Relaxed structures from a DFT study of the reaction InCl(g) → InCl* (adsorption of a growth species) on clean AlAs(110)

They can include metastable forms, forms that only their symmetry keeps from distorting, and reference structures, such as a clean host or a free molecule. Many lattices were held, and may come from another functional. Learned potentials proposed many of the starting structures, and made any amorphous part.

A slab (30 Al, 30 As, 1 Cl, 12 H and 1 In atoms), relaxed in r2SCAN+rVV10 with the first 24 atoms held:
74
Lattice="12.0183 0 0 0 11.331 0 0 0 25" pbc="T T F"
H 0 0.912 6
H 4.006 0.912 6
H 8.012 0.912 6
H 2.003 3.366 6.041
H 6.009 3.366 6.041
H 10.015 3.366 6.041
H 0 6.578 6
H 4.006 6.578 6
H 8.012 6.578 6
H 2.003 9.031 6.041
H 6.009 9.031 6.041
H 10.015 9.031 6.041
Al 0 0 7.29
Al 4.006 0 7.29
Al 8.012 0 7.29
As 2.003 4.249 7.29
As 6.009 4.249 7.29
As 10.015 4.249 7.29
Al 0 5.665 7.29
Al 4.006 5.665 7.29
Al 8.012 5.665 7.29
As 2.003 9.915 7.29
As 6.009 9.915 7.29
As 10.015 9.915 7.29
Al 6.004 8.414 9.25
As 0 1.345 9.317
As 4.002 1.35 9.313
As 8.016 1.354 9.307
Al 2 2.766 9.271
Al 6.006 2.761 9.263
Al 10.02 2.766 9.269
As 0.003 7.01 9.319
As 4.003 7.002 9.324
As 8.013 7.009 9.321
Al 2.006 8.423 9.265
Al 10.018 8.421 9.264
As 2.003 4.151 11.305
As 5.998 4.153 11.285
As 10.023 4.162 11.299
Al 0.008 5.589 11.299
Al 3.999 5.584 11.311
Al 8.006 5.564 11.286
As 2.001 9.815 11.301
As 6.01 9.847 11.253
As 10.021 9.818 11.296
Al 0.004 11.256 11.295
Al 3.991 11.255 11.283
Al 8.028 11.256 11.269
As 8.02 1.397 13.245
Al 5.983 8.413 13.248
As 0.011 1.372 13.293
As 4.009 1.36 13.288
As 0.003 7.017 13.311
As 4.006 6.976 13.317
As 8.006 7 13.292
Al 2.016 2.818 13.409
Al 6.004 2.812 13.372
Al 10.03 2.81 13.384
Al 2.025 8.421 13.365
Al 10.01 8.429 13.358
Al 0.004 10.852 14.831
Al 3.898 10.855 14.834
Al 8.102 10.905 14.781
Al 0.027 5.165 14.881
Al 8.005 5.197 14.974
Al 4.017 5.406 15.232
As 6.031 9.783 15.353
As 2.021 4.016 15.527
As 5.996 3.973 15.488
As 10.033 4.008 15.526
As 1.967 9.636 15.528
As 10.018 9.669 15.504
In 6.882 7.384 16.599
Cl 4.199 6.781 16.993

A slab (30 Al, 30 As, 1 Cl, 12 H and 1 In atoms), relaxed in r2SCAN+rVV10 with the first 24 atoms held:
74
Lattice="12.0183 0 0 0 11.331 0 0 0 25" pbc="T T F"
H 0 0.912 6
H 4.006 0.912 6
H 8.012 0.912 6
H 2.003 3.366 6.041
H 6.009 3.366 6.041
H 10.015 3.366 6.041
H 0 6.578 6
H 4.006 6.578 6
H 8.012 6.578 6
H 2.003 9.031 6.041
H 6.009 9.031 6.041
H 10.015 9.031 6.041
Al 0 0 7.29
Al 4.006 0 7.29
Al 8.012 0 7.29
As 2.003 4.249 7.29
As 6.009 4.249 7.29
As 10.015 4.249 7.29
Al 0 5.665 7.29
Al 4.006 5.665 7.29
Al 8.012 5.665 7.29
As 2.003 9.915 7.29
As 6.009 9.915 7.29
As 10.015 9.915 7.29
As 0.004 1.346 9.318
As 4.002 1.345 9.319
As 8.012 1.357 9.308
Al 2.004 2.763 9.269
Al 6.002 2.76 9.267
Al 10.022 2.761 9.268
As 0.004 7.008 9.321
As 4.002 7.007 9.322
As 8.012 7.006 9.309
Al 2.004 8.429 9.27
Al 6.009 8.42 9.257
Al 10.015 8.42 9.257
As 2.004 4.13 11.318
As 5.997 4.143 11.3
As 10.027 4.144 11.3
Al 8.012 5.549 11.259
Al 0.008 5.574 11.294
Al 4 5.576 11.296
As 2.004 9.831 11.304
As 6.01 9.842 11.271
As 10.016 9.842 11.27
Al 0.001 11.263 11.301
Al 4.006 11.263 11.302
Al 8.012 11.273 11.282
As 8.013 6.98 13.211
As 4.035 1.344 13.335
As 11.994 1.344 13.333
As 8.014 1.412 13.274
As -0.001 7.021 13.292
As 4.012 7.022 13.294
Al 6.04 8.414 13.286
Al 9.988 8.412 13.282
Al 2.005 2.757 13.409
Al 6.014 2.842 13.425
Al 10.014 2.843 13.425
Al 2.005 8.432 13.356
Al 8.013 10.905 14.8
Al 4.017 5.174 14.864
Al 12.009 5.174 14.863
Al 0.028 10.809 14.87
Al 3.982 10.809 14.872
Al 8.013 5.488 15.158
As 6.058 9.654 15.44
As 9.969 9.655 15.434
As 2.004 4.015 15.512
As 6.031 4.072 15.537
As 9.996 4.072 15.538
As 2.005 9.607 15.538
In 8.024 7.695 16.835
Cl 8.05 8.896 18.866
